Relaxed structures: Zn0.1875Cd0.8125Se/Cd0.5625Mg0.4375S0.75Se0.25 on InP(001)

Each layer is strained to the substrate's lattice, and an alloy is one quasirandom cell.

Bulk Cd0.5625Mg0.4375S0.75Se0.25, strained in its (001) plane (9 Cd, 7 Mg, 12 S and 4 Se atoms), relaxed in r2SCAN+rVV10:
32
Lattice="8.3226 0 0 0 8.3226 0 0 0 11.5039" pbc="T T T"
Cd 0.04 0.03 0.606
Mg 4.102 0.106 0.685
Mg 8.322 4.118 0.684
Mg 4.163 4.052 0.75
S 2.057 4.147 2.024
S 2.109 0.027 2.086
Se 6.211 0.054 2.126
S 6.269 4.069 2.058
Cd 2.044 6.231 3.502
Cd 6.28 6.151 3.542
Cd 2.036 2.107 3.552
Mg 6.305 2.143 3.57
S 8.277 2.095 4.992
Se 4.211 2.169 5.033
S 0.012 6.232 5.046
Se 4.149 6.196 5.1
Cd 8.312 0.024 6.472
Cd 8.319 4.143 6.505
Cd 4.171 0.046 6.585
Mg 4.161 4.159 6.618
S 2.108 4.076 7.935
S 2.045 0.063 7.99
S 6.279 0.076 8.015
S 6.212 4.091 7.955
Cd 2.045 6.211 9.321
Cd 6.278 6.229 9.342
Mg 2.082 2.087 9.378
Mg 6.241 2.1 9.411
S 0.012 2.159 10.704
S 4.148 2.096 10.753
S 0.007 6.159 10.828
Se 4.154 6.227 10.895

A superlattice of the two layers (33 Cd, 11 Mg, 17 S, 31 Se and 4 Zn atoms), relaxed in r2SCAN:
96
Lattice="8.3226 0 0 0 8.3226 0 0 0 35.931" pbc="T T T"
Cd 0.005 4.167 0.688
Zn 8.307 8.31 0.686
Cd 4.164 0.007 0.854
Cd 4.151 4.151 0.892
Se 1.912 0.004 2.226
Se 6.401 8.318 2.246
Se 2.009 4.158 2.377
Se 6.308 4.165 2.368
Cd 1.976 2.033 3.915
Cd 6.344 2.045 3.911
Cd 1.979 6.291 3.906
Cd 6.34 6.279 3.92
Se 4.161 2.07 5.374
Se 4.157 6.253 5.378
Se 8.321 2.08 5.661
Se 0.003 6.25 5.658
Zn 0.001 0.003 6.998
Cd 4.161 0.001 6.983
Zn 0.003 4.166 7.003
Cd 4.16 4.16 6.976
Se 1.971 0.002 8.438
Se 6.352 0.002 8.435
Se 1.968 4.161 8.463
Se 6.356 4.162 8.459
Cd 2.001 2.066 10.066
Cd 6.322 2.065 10.062
Cd 2.002 6.259 10.062
Cd 6.321 6.259 10.059
Se 4.163 2.072 11.558
Se 4.163 6.251 11.555
Se 8.322 1.966 11.78
Se 8.321 6.354 11.774
Cd 4.169 4.162 13.142
Cd 8.316 4.162 13.235
Cd 4.16 8.322 13.181
Zn 0.002 8.319 13.251
Se 1.992 8.313 14.695
Se 6.331 8.32 14.692
Se 2.116 4.166 14.77
Se 6.207 4.163 14.791
Cd 2.094 2.062 16.33
Cd 6.229 2.049 16.35
Cd 2.097 6.255 16.353
Cd 6.225 6.272 16.355
Se 0.008 2.151 17.924
Se 0 6.172 17.933
Se 4.153 2.072 17.977
Se 4.16 6.242 17.993
Cd 0.036 0.002 19.425
Mg 4.102 8.321 19.449
Mg 4.175 4.154 19.476
Mg 8.316 4.159 19.49
S 6.253 4.107 20.828
S 2.079 4.173 20.778
Se 6.19 0.044 20.915
S 2.125 8.315 20.869
Cd 2.06 2.108 22.281
Mg 6.298 2.164 22.319
Cd 2.049 6.219 22.307
Cd 6.277 6.162 22.351
S 8.286 2.092 23.717
Se 4.217 2.166 23.788
S 0.014 6.231 23.835
Se 4.148 6.184 23.9
Cd 8.318 0.041 25.234
Cd 8.322 4.119 25.258
Cd 4.168 0.052 25.351
Mg 4.16 4.133 25.385
S 2.11 4.072 26.685
S 6.21 4.077 26.697
S 2.047 0.08 26.76
S 6.279 0.078 26.773
Mg 2.089 2.109 28.138
Cd 2.056 6.21 28.063
Cd 6.271 6.216 28.078
Mg 6.231 2.104 28.151
S 0.005 2.184 29.421
S 4.153 2.113 29.504
S 0.006 6.152 29.55
Se 4.159 6.205 29.646
Cd 0.031 0.041 30.792
Mg 4.106 0.1 30.899
Mg 8.319 4.125 30.912
Mg 4.173 4.05 31.035
S 2.098 0.031 32.261
Se 6.217 0.085 32.318
S 2.035 4.127 32.271
S 6.299 4.068 32.319
Cd 6.316 6.194 33.739
Cd 2.005 6.253 33.689
Cd 1.99 2.066 33.779
Mg 6.348 2.13 33.816
Se 4.208 2.098 35.194
Se 4.145 6.221 35.217
S 8.278 1.963 35.298
S 0.013 6.357 35.285
